Relaxed structures from a DFT study of Hf on C's site at the intrinsic stacking fault on (111) in C (Fd-3m)

They can include metastable forms, forms that only their symmetry keeps from distorting, and reference structures, such as a clean host or a free molecule. Many lattices were held, and may come from another functional. Learned potentials proposed many of the starting structures, and made any amorphous part.

A periodic cell with the fault and a point defect at one site (263 C and 1 Hf atoms), relaxed in r2SCAN:
264
Lattice="7.5537 -4.3611 0 0 8.7223 0 0 0 22.6721" pbc="T T T"
C 6.294 -2.18 1.498
C 0.002 0.001 1.494
C 2.518 0 1.5
C 5.034 0.001 1.494
C 7.553 0 1.498
C 1.259 2.18 1.5
C 3.777 2.18 1.5
C 6.296 2.181 1.498
C 2.518 4.359 1.494
C 5.037 4.362 1.498
C 1.259 6.54 1.498
C 3.777 6.54 1.498
C 5.036 -2.908 2.011
C 1.259 -0.727 2.009
C 3.777 -0.727 2.01
C 6.29 -0.724 2.005
C 0 1.454 2.01
C 2.518 1.454 2.015
C 5.036 1.454 2.01
C 1.259 3.634 2.01
C 3.777 3.634 2.01
C 6.301 3.637 2.005
C 0 5.815 2.011
C 2.518 5.808 2.005
C 5.036 -2.908 3.55
C 7.551 -2.905 3.546
C 3.776 -0.731 3.546
C 6.286 -0.722 3.537
C 5.039 1.456 3.546
C 1.256 3.635 3.546
C 3.781 3.635 3.546
C 6.305 3.639 3.537
C 0.001 5.814 3.55
C 2.518 5.804 3.537
C 1.26 7.991 3.546
C 2.518 1.453 3.557
C 7.536 -1.443 4.04
C 5.055 2.918 4.04
C 2.518 7.247 4.04
C 6.298 -3.632 4.06
C 5.033 -1.453 4.061
C 1.258 0.725 4.066
C 3.779 0.725 4.065
C 6.293 0.729 4.061
C 2.518 2.909 4.065
C 1.258 5.084 4.06
C 3.779 5.084 4.061
C 0.004 7.269 4.06
C 6.296 -3.628 5.604
C 5.031 -1.457 5.604
C 7.523 -1.437 5.558
C 1.249 0.72 5.607
C 3.788 0.72 5.607
C 6.295 0.733 5.604
C 2.518 2.919 5.607
C 5.067 2.925 5.558
C 1.254 5.084 5.604
C 3.782 5.084 5.604
C 2.518 7.233 5.558
C 0.006 7.266 5.603
C 6.281 -2.176 6.115
C 2.518 -0.066 6.082
C 5.039 -0.002 6.123
C 7.542 0.009 6.115
C 1.202 2.213 6.082
C 3.834 2.213 6.082
C 6.31 2.185 6.115
C 2.518 4.363 6.123
C 5.048 4.371 6.115
C 7.552 4.359 6.123
C 1.256 6.526 6.115
C 3.78 6.526 6.115
C 2.518 -0.356 7.546
C 0.952 2.358 7.546
C 4.085 2.358 7.546
C 6.244 -2.173 7.679
C 0.002 0.001 7.669
C 5.034 0.001 7.669
C 7.522 0.04 7.679
C 6.346 2.188 7.678
C 2.518 4.359 7.669
C 5.068 4.401 7.678
C 1.24 6.493 7.678
C 3.796 6.493 7.679
C 5.036 -2.908 8.191
C 7.487 -2.883 8.18
C 3.789 -0.797 8.18
C 6.279 -0.718 8.195
Hf 2.518 1.453 8.166
C 5.102 1.478 8.179
C 6.311 3.643 8.195
C 1.204 3.679 8.18
C 3.832 3.679 8.179
C 0 5.815 8.191
C 2.518 5.796 8.195
C 1.247 7.925 8.179
C 5.036 -2.908 9.745
C 6.286 -0.722 9.746
C 6.304 3.639 9.746
C 0 5.814 9.745
C 2.518 5.804 9.746
C 7.549 -2.897 9.753
C 3.77 -0.737 9.753
C 5.041 1.464 9.753
C 1.247 3.633 9.754
C 3.789 3.633 9.753
C 1.266 7.985 9.753
C 2.518 1.453 10.08
C 6.296 -3.631 10.269
C 5.032 -1.456 10.268
C 7.546 -1.45 10.272
C 1.247 0.72 10.339
C 3.789 0.72 10.339
C 6.294 0.73 10.268
C 2.518 2.92 10.339
C 5.043 2.911 10.272
C 1.256 5.085 10.269
C 3.78 5.085 10.268
C 0.004 7.267 10.269
C 2.518 7.26 10.272
C 2.518 -1.453 11.842
C 5.038 -1.457 11.839
C 6.298 0.726 11.838
C 0.001 2.907 11.842
C 5.036 2.907 11.842
C 7.552 2.904 11.839
C 1.258 5.091 11.839
C 3.779 5.09 11.839
C 6.292 5.088 11.839
C 1.233 0.711 11.887
C 3.804 0.711 11.888
C 2.518 2.937 11.888
C 5.036 -2.908 12.358
C 7.544 -2.909 12.377
C 3.783 -0.736 12.377
C 6.297 -0.728 12.359
C 2.518 1.453 12.398
C 5.046 1.452 12.377
C 1.256 3.643 12.377
C 3.781 3.643 12.377
C 6.294 3.633 12.36
C 0 5.814 12.358
C 2.518 5.816 12.36
C 1.253 7.987 12.377
C 5.036 -2.908 13.924
C 7.549 -2.905 13.933
C 3.778 -0.733 13.933
C 6.294 -0.726 13.924
C 2.518 1.453 13.941
C 5.042 1.456 13.933
C 1.255 3.638 13.933
C 3.782 3.638 13.933
C 6.296 3.635 13.924
C 0 5.815 13.924
C 2.518 5.813 13.924
C 1.258 7.989 13.933
C 6.293 -3.634 14.444
C 5.037 -1.456 14.444
C 7.551 -1.452 14.446
C 1.257 0.725 14.449
C 3.78 0.725 14.449
C 6.297 0.727 14.444
C 2.518 2.91 14.449
C 5.039 2.909 14.446
C 1.258 5.089 14.444
C 3.778 5.089 14.444
C 0 7.267 14.444
C 2.518 7.265 14.446
C 5.037 -1.455 15.98
C 7.553 -1.453 15.981
C 1.258 0.726 15.982
C 3.779 0.726 15.981
C 6.296 0.726 15.98
C 2.518 2.909 15.981
C 5.037 2.908 15.981
C 7.553 2.907 15.98
C 1.259 5.09 15.98
C 3.777 5.089 15.98
C 6.294 5.088 15.98
C 2.518 7.267 15.981
C 3.777 -2.18 16.492
C 6.295 -2.181 16.492
C 2.518 -0.001 16.492
C 5.037 -0.001 16.492
C 1.259 2.181 16.492
C 3.778 2.181 16.492
C 6.295 2.18 16.492
C 0 4.362 16.492
C 2.518 4.362 16.492
C 5.036 4.362 16.492
C 7.553 4.361 16.492
C 1.259 6.542 16.492
C 3.777 -2.18 18.028
C 6.295 -2.181 18.028
C 0 0 18.028
C 2.518 0 18.028
C 5.037 0 18.028
C 1.259 2.181 18.028
C 3.777 2.181 18.028
C 6.295 2.18 18.028
C 0 4.361 18.028
C 2.518 4.362 18.028
C 5.036 4.362 18.028
C 1.259 6.542 18.028
C 5.036 -2.907 18.54
C 1.259 -0.727 18.539
C 3.777 -0.727 18.539
C 6.295 -0.727 18.54
C 0 1.454 18.539
C 2.518 1.454 18.539
C 5.036 1.454 18.539
C 1.259 3.634 18.539
C 3.777 3.634 18.539
C 6.295 3.634 18.54
C 0 5.815 18.54
C 2.518 5.815 18.54
C 5.036 -2.908 20.075
C 1.259 -0.727 20.075
C 3.777 -0.727 20.075
C 6.295 -0.727 20.076
C 0 1.454 20.075
C 2.518 1.454 20.074
C 5.036 1.453 20.075
C 1.259 3.634 20.075
C 3.777 3.634 20.075
C 6.295 3.634 20.076
C 0 5.815 20.075
C 2.518 5.815 20.076
C 6.295 -3.634 20.587
C 2.518 -1.454 20.587
C 5.036 -1.454 20.586
C 1.26 0.727 20.586
C 3.777 0.727 20.586
C 6.295 0.727 20.587
C 0 2.907 20.587
C 2.518 2.907 20.586
C 5.036 2.907 20.587
C 1.259 5.088 20.587
C 3.777 5.088 20.587
C 0 7.268 20.587
C 6.295 -3.634 22.122
C 2.518 -1.454 22.123
C 5.036 -1.454 22.122
C 1.26 0.727 22.122
C 3.777 0.727 22.122
C 6.295 0.727 22.122
C 0 2.907 22.123
C 2.518 2.907 22.122
C 5.036 2.907 22.123
C 1.259 5.088 22.122
C 3.777 5.087 22.122
C 0 7.269 22.122
C 3.777 -2.181 22.634
C 6.295 -2.181 22.634
C 0.002 0.001 22.632
C 2.518 0 22.635
C 5.035 0 22.632
C 1.26 2.18 22.635
C 3.776 2.18 22.635
C 6.295 2.18 22.634
C 0 4.361 22.634
C 2.518 4.36 22.632
C 5.036 4.361 22.634
C 1.259 6.541 22.634

A periodic cell with the fault and a point defect at one site (263 C and 1 Hf atoms), relaxed in r2SCAN:
264
Lattice="7.5537 -4.3611 0 0 8.7223 0 0 0 22.6721" pbc="T T T"
C 2.518 -0.336 1.374
C 0.969 2.348 1.374
C 4.067 2.348 1.374
C 6.247 -2.174 1.508
C 0.001 0 1.498
C 5.035 0 1.498
C 7.524 0.038 1.508
C 6.343 2.187 1.509
C 2.518 4.359 1.498
C 5.066 4.399 1.508
C 1.241 6.496 1.509
C 3.795 6.496 1.509
C 5.036 -2.908 2.022
C 7.492 -2.884 2.008
C 3.788 -0.793 2.008
C 6.28 -0.719 2.025
C 5.098 1.477 2.008
C 6.31 3.642 2.025
C 1.208 3.676 2.008
C 3.828 3.676 2.008
C 0 5.814 2.022
C 2.518 5.797 2.025
C 1.249 7.93 2.008
Hf 2.518 1.453 2.069
C 5.036 -2.908 3.579
C 7.55 -2.897 3.586
C 3.77 -0.736 3.586
C 6.286 -0.722 3.577
C 5.04 1.464 3.586
C 1.248 3.632 3.586
C 3.788 3.632 3.586
C 6.304 3.639 3.577
C 0 5.815 3.579
C 2.518 5.805 3.577
C 1.266 7.986 3.586
C 2.518 1.453 3.981
C 6.296 -3.633 4.098
C 5.034 -1.454 4.098
C 7.547 -1.45 4.099
C 6.294 0.729 4.098
C 5.043 2.911 4.099
C 1.258 5.086 4.098
C 3.778 5.086 4.098
C 0.003 7.268 4.098
C 2.518 7.26 4.099
C 1.241 0.716 4.179
C 3.795 0.716 4.179
C 2.518 2.928 4.179
C 5.038 -1.455 5.648
C 7.551 -1.452 5.648
C 6.297 0.726 5.648
C 5.04 2.909 5.648
C 7.552 2.906 5.648
C 1.259 5.09 5.648
C 3.778 5.09 5.648
C 6.293 5.087 5.648
C 2.518 7.264 5.648
C 1.226 0.707 5.697
C 3.811 0.707 5.697
C 2.518 2.946 5.697
C 3.779 -2.181 6.16
C 6.294 -2.182 6.16
C 2.518 -0.01 6.18
C 5.052 -0.009 6.188
C 1.251 2.185 6.18
C 3.786 2.185 6.18
C 6.296 2.179 6.16
C 0.001 4.362 6.16
C 2.518 4.379 6.188
C 5.035 4.363 6.16
C 7.538 4.352 6.188
C 1.258 6.541 6.16
C 3.778 -2.18 7.703
C 6.295 -2.181 7.703
C 2.518 -0.005 7.71
C 5.046 -0.006 7.716
C 1.255 2.183 7.71
C 3.781 2.183 7.71
C 6.295 2.18 7.703
C 0.001 4.362 7.703
C 2.518 4.373 7.716
C 5.036 4.362 7.703
C 7.544 4.355 7.716
C 1.259 6.542 7.703
C 5.036 -2.907 8.215
C 7.551 -2.909 8.22
C 3.78 -0.729 8.22
C 6.299 -0.729 8.222
C 2.518 1.454 8.217
C 5.04 1.452 8.22
C 1.259 3.638 8.22
C 3.778 3.638 8.22
C 6.291 3.632 8.222
C 0 5.815 8.215
C 2.518 5.82 8.222
C 1.256 7.993 8.221
C 5.036 -2.908 9.752
C 7.553 -2.908 9.754
C 3.778 -0.728 9.754
C 6.298 -0.729 9.755
C 2.518 1.454 9.752
C 5.037 1.453 9.754
C 1.259 3.635 9.754
C 3.778 3.635 9.754
C 6.292 3.632 9.755
C 0 5.815 9.752
C 2.518 5.818 9.755
C 1.258 7.994 9.754
C 2.518 -1.453 10.271
C 5.037 -1.454 10.27
C 1.259 0.726 10.269
C 3.778 0.726 10.269
C 6.296 0.726 10.27
C 0.001 2.907 10.271
C 2.518 2.908 10.269
C 5.035 2.907 10.271
C 7.553 2.907 10.27
C 1.259 5.089 10.27
C 3.777 5.089 10.27
C 6.294 5.087 10.27
C 6.295 -3.635 11.827
C 2.518 -1.454 11.828
C 5.036 -1.454 11.827
C 1.259 0.726 11.827
C 3.777 0.726 11.827
C 6.295 0.726 11.827
C 0.001 2.907 11.828
C 2.518 2.907 11.827
C 5.036 2.907 11.828
C 1.259 5.088 11.827
C 3.777 5.088 11.827
C 0 7.268 11.828
C 5.036 -2.908 12.347
C 1.259 -0.727 12.347
C 3.777 -0.727 12.347
C 6.295 -0.727 12.347
C 0 1.453 12.347
C 2.518 1.453 12.346
C 5.036 1.453 12.347
C 1.259 3.634 12.347
C 3.777 3.634 12.347
C 6.295 3.634 12.347
C 0 5.814 12.347
C 2.518 5.815 12.347
C 5.036 -2.908 13.904
C 1.259 -0.727 13.905
C 3.777 -0.727 13.905
C 6.295 -0.727 13.905
C 0 1.453 13.905
C 2.518 1.453 13.904
C 5.036 1.453 13.905
C 1.259 3.634 13.904
C 3.777 3.634 13.905
C 6.295 3.634 13.905
C 0 5.814 13.904
C 2.518 5.814 13.905
C 6.295 -3.635 14.42
C 2.518 -1.454 14.421
C 5.036 -1.454 14.42
C 1.259 0.727 14.42
C 3.777 0.726 14.42
C 6.295 0.726 14.42
C 0 2.907 14.421
C 2.518 2.906 14.42
C 5.036 2.907 14.421
C 1.259 5.087 14.42
C 3.777 5.087 14.42
C 0 7.268 14.42
C 6.295 -3.635 15.954
C 2.518 -1.454 15.955
C 5.036 -1.454 15.954
C 1.26 0.726 15.954
C 3.776 0.726 15.954
C 6.295 0.726 15.954
C 0 2.907 15.955
C 2.518 2.906 15.954
C 5.036 2.907 15.955
C 1.259 5.087 15.954
C 3.777 5.087 15.954
C 0 7.268 15.954
C 6.294 -2.181 16.466
C 0.001 0 16.464
C 2.518 0 16.467
C 5.035 0 16.464
C 1.259 2.18 16.467
C 3.777 2.18 16.467
C 6.295 2.18 16.466
C 0 4.361 16.466
C 2.518 4.359 16.464
C 5.036 4.361 16.466
C 1.259 6.541 16.466
C 3.777 6.541 16.466
C 6.294 -2.181 18.001
C 0.002 0 17.998
C 2.518 -0.001 18.004
C 5.034 0 17.998
C 7.553 0 18.001
C 1.259 2.18 18.004
C 3.777 2.18 18.004
C 6.296 2.181 18.001
C 2.518 4.358 17.998
C 5.037 4.361 18.001
C 1.259 6.54 18.001
C 3.777 6.54 18.001
C 5.036 -2.908 18.514
C 1.259 -0.728 18.513
C 3.777 -0.728 18.513
C 6.29 -0.725 18.508
C 0 1.453 18.513
C 2.518 1.453 18.518
C 5.036 1.453 18.513
C 1.259 3.634 18.513
C 3.777 3.634 18.512
C 6.3 3.637 18.508
C 0 5.814 18.514
C 2.518 5.808 18.508
C 7.551 -2.905 20.048
C 3.776 -0.732 20.048
C 6.286 -0.723 20.04
C 5.039 1.456 20.048
C 1.255 3.635 20.048
C 3.781 3.635 20.048
C 6.304 3.639 20.04
C 2.518 5.804 20.04
C 1.26 7.991 20.048
C 5.036 -2.908 20.052
C 2.518 1.453 20.058
C 0 5.814 20.052
C 7.536 -1.444 20.543
C 5.054 2.917 20.543
C 2.518 7.247 20.543
C 6.297 -3.632 20.563
C 5.033 -1.454 20.563
C 1.257 0.725 20.566
C 3.779 0.725 20.566
C 6.293 0.729 20.563
C 2.518 2.909 20.566
C 1.258 5.084 20.563
C 3.778 5.084 20.563
C 0.004 7.268 20.563
C 6.295 -3.629 22.106
C 5.031 -1.457 22.106
C 7.525 -1.438 22.062
C 1.25 0.721 22.107
C 3.786 0.721 22.107
C 6.294 0.732 22.106
C 2.518 2.918 22.107
C 5.065 2.923 22.062
C 1.255 5.084 22.106
C 3.782 5.084 22.106
C 2.518 7.235 22.062
C 0.005 7.266 22.106
C 6.282 -2.176 22.617
C 2.518 -0.06 22.582
C 5.038 -0.002 22.624
C 7.543 0.008 22.617
C 1.208 2.21 22.582
C 3.829 2.21 22.582
C 6.308 2.185 22.618
C 2.518 4.363 22.624
C 5.047 4.37 22.617
C 7.552 4.36 22.625
C 1.257 6.527 22.618
C 3.779 6.527 22.618

A periodic cell with the fault and a point defect at one site (263 C and 1 Hf atoms), relaxed in r2SCAN:
264
Lattice="7.5537 -4.3611 0 0 8.7223 0 0 0 22.6721" pbc="T T T"
Hf 0.001 0 0.013
C 3.768 -2.176 1.52
C 6.284 -2.182 1.53
C 2.523 0.011 1.53
C 5.036 0 1.522
C 1.271 2.179 1.53
C 3.786 2.186 1.521
C 6.302 2.172 1.529
C 0 4.351 1.521
C 2.518 4.361 1.522
C 5.032 4.372 1.53
C 1.252 6.533 1.529
C 0 0 1.924
C 5.029 -2.903 2.042
C 3.776 -0.725 2.041
C 6.294 -0.729 2.041
C 2.526 1.458 2.042
C 5.039 1.454 2.041
C 1.261 3.632 2.041
C 3.778 3.636 2.041
C 0 5.806 2.042
C 2.516 5.815 2.041
C 1.277 -0.737 2.123
C 0 1.474 2.123
C 6.277 3.624 2.123
C 5.032 -2.905 3.591
C 1.292 -0.746 3.64
C 3.779 -0.728 3.592
C 6.295 -0.725 3.592
C 0 1.492 3.641
C 2.522 1.456 3.592
C 5.034 1.452 3.592
C 1.259 3.637 3.592
C 3.775 3.633 3.592
C 6.262 3.615 3.641
C 0 5.811 3.592
C 2.52 5.813 3.592
C 6.286 -3.629 4.124
C 2.534 -1.463 4.131
C 5.037 -1.452 4.103
C 1.268 0.732 4.123
C 3.778 0.726 4.103
C 6.293 0.727 4.103
C 0 2.926 4.132
C 2.518 2.909 4.104
C 5.02 2.898 4.131
C 1.261 5.088 4.103
C 3.776 5.087 4.103
C 0 7.258 4.123
C 5.037 -1.453 5.647
C 3.777 0.726 5.647
C 6.294 0.727 5.647
C 2.518 2.908 5.647
C 1.26 5.088 5.647
C 3.777 5.087 5.647
C 6.291 -3.632 5.654
C 2.528 -1.46 5.66
C 1.263 0.729 5.654
C 0 2.919 5.66
C 5.026 2.901 5.66
C 0 7.264 5.654
C 3.781 -2.183 6.166
C 6.294 -2.177 6.164
C 0 0 6.161
C 2.522 -0.001 6.164
C 5.036 0 6.159
C 1.26 2.184 6.164
C 3.773 2.178 6.166
C 6.292 2.178 6.164
C 0 4.366 6.166
C 2.518 4.361 6.158
C 5.033 4.36 6.164
C 1.262 6.539 6.164
C 3.78 -2.182 7.701
C 6.295 -2.179 7.7
C 0 0 7.698
C 2.52 0 7.7
C 5.036 0 7.697
C 1.26 2.182 7.7
C 3.774 2.179 7.701
C 6.294 2.179 7.7
C 0 4.364 7.701
C 2.518 4.361 7.697
C 5.035 4.361 7.7
C 1.26 6.54 7.7
C 5.037 -2.908 8.213
C 1.26 -0.727 8.21
C 3.778 -0.728 8.211
C 6.295 -0.726 8.211
C 0 1.454 8.21
C 2.518 1.453 8.213
C 5.035 1.453 8.211
C 1.259 3.635 8.211
C 3.776 3.634 8.211
C 6.295 3.634 8.21
C 0 5.815 8.213
C 2.519 5.814 8.211
C 5.037 -2.908 9.746
C 1.26 -0.727 9.745
C 3.778 -0.727 9.745
C 6.295 -0.726 9.745
C 0 1.454 9.745
C 2.518 1.453 9.746
C 5.036 1.453 9.746
C 1.26 3.635 9.746
C 3.777 3.634 9.746
C 6.295 3.634 9.745
C 0.001 5.815 9.746
C 2.519 5.814 9.746
C 6.296 -3.634 10.261
C 2.519 -1.454 10.261
C 5.037 -1.454 10.262
C 1.259 0.727 10.261
C 3.777 0.727 10.262
C 6.295 0.727 10.262
C 0.001 2.908 10.261
C 2.518 2.907 10.262
C 5.036 2.907 10.261
C 1.26 5.088 10.262
C 3.778 5.088 10.262
C 0.001 7.269 10.261
C 6.296 -3.634 11.819
C 2.519 -1.454 11.819
C 5.037 -1.454 11.819
C 1.259 0.727 11.819
C 3.777 0.727 11.819
C 6.295 0.727 11.819
C 0.001 2.907 11.819
C 2.518 2.907 11.819
C 5.036 2.908 11.819
C 1.26 5.088 11.819
C 3.778 5.088 11.819
C 0.001 7.269 11.819
C 5.037 -2.907 12.339
C 1.26 -0.727 12.339
C 3.778 -0.727 12.339
C 6.295 -0.727 12.339
C 0.001 1.453 12.339
C 2.518 1.454 12.339
C 5.037 1.454 12.339
C 1.26 3.634 12.339
C 3.777 3.634 12.339
C 6.296 3.634 12.339
C 0.001 5.815 12.339
C 2.519 5.815 12.339
C 5.037 -2.907 13.897
C 1.259 -0.726 13.896
C 3.777 -0.726 13.896
C 6.295 -0.727 13.896
C 0.001 1.453 13.896
C 2.518 1.454 13.897
C 5.037 1.454 13.896
C 1.26 3.634 13.896
C 3.778 3.635 13.896
C 6.296 3.635 13.896
C 0.001 5.815 13.897
C 2.518 5.815 13.896
C 6.296 -3.634 14.413
C 2.517 -1.453 14.411
C 5.036 -1.453 14.412
C 1.259 0.727 14.413
C 3.778 0.727 14.412
C 6.295 0.727 14.412
C 0.001 2.906 14.411
C 2.519 2.908 14.412
C 5.038 2.908 14.411
C 1.26 5.088 14.412
C 3.777 5.088 14.412
C 0.001 7.269 14.413
C 6.296 -3.634 15.948
C 2.517 -1.452 15.943
C 5.035 -1.453 15.946
C 1.26 0.727 15.948
C 3.779 0.728 15.946
C 6.295 0.726 15.946
C 0.001 2.905 15.943
C 2.52 2.908 15.946
C 5.039 2.909 15.943
C 1.259 5.087 15.946
C 3.776 5.089 15.946
C 0.001 7.269 15.948
C 3.772 -2.177 16.453
C 6.295 -2.18 16.457
C 0.001 0 16.463
C 2.519 0 16.457
C 5.036 0 16.459
C 1.26 2.181 16.457
C 3.783 2.184 16.453
C 6.296 2.181 16.457
C 0.001 4.355 16.453
C 2.519 4.362 16.459
C 5.036 4.362 16.457
C 1.26 6.542 16.457
C 3.769 -2.175 17.984
C 6.292 -2.179 17.993
C 0.001 0 18.003
C 2.522 0.003 17.993
C 5.036 0 17.996
C 1.263 2.182 17.993
C 3.786 2.186 17.984
C 6.296 2.177 17.993
C 0.001 4.351 17.984
C 2.518 4.361 17.996
C 5.033 4.364 17.993
C 1.259 6.538 17.993
C 5.019 -2.897 18.488
C 1.262 -0.728 18.511
C 3.775 -0.724 18.507
C 6.294 -0.73 18.507
C 0.001 1.456 18.511
C 2.536 1.464 18.488
C 5.04 1.455 18.507
C 1.261 3.631 18.507
C 3.78 3.637 18.507
C 6.293 3.633 18.511
C 0.001 5.795 18.488
C 2.515 5.816 18.507
C 5.008 -2.891 20.006
C 3.777 -0.721 20.05
C 6.291 -0.73 20.05
C 2.547 1.47 20.006
C 5.042 1.451 20.05
C 3.778 3.64 20.05
C 0.001 5.782 20.006
C 2.513 5.812 20.05
C 1.269 -0.732 20.051
C 0.001 1.464 20.051
C 1.264 3.631 20.05
C 6.286 3.629 20.051
C 6.244 -3.604 20.527
C 1.311 0.757 20.526
C 0.001 7.209 20.526
C 2.52 -1.455 20.568
C 5.025 -1.445 20.562
C 3.791 0.732 20.562
C 6.293 0.713 20.562
C 0.001 2.909 20.568
C 2.53 2.917 20.562
C 5.035 2.906 20.568
C 1.262 5.074 20.561
C 3.764 5.093 20.561
C 6.005 -3.467 21.99
C 1.55 0.894 21.99
C 0 6.934 21.99
C 2.517 -1.453 22.113
C 5.006 -1.416 22.125
C 3.825 0.734 22.125
C 6.277 0.682 22.125
C 0 2.906 22.113
C 2.548 2.946 22.125
C 5.037 2.908 22.113
C 1.277 5.043 22.124
C 3.729 5.095 22.124
C 3.763 -2.172 22.64
C 6.244 -2.139 22.624
C 2.58 0.023 22.624
C 5.036 0 22.638
C 6.285 2.115 22.624
C 1.311 2.222 22.624
C 3.792 2.189 22.641
C 0 4.344 22.641
C 2.518 4.361 22.638
C 4.974 4.384 22.624
C 1.27 6.477 22.624
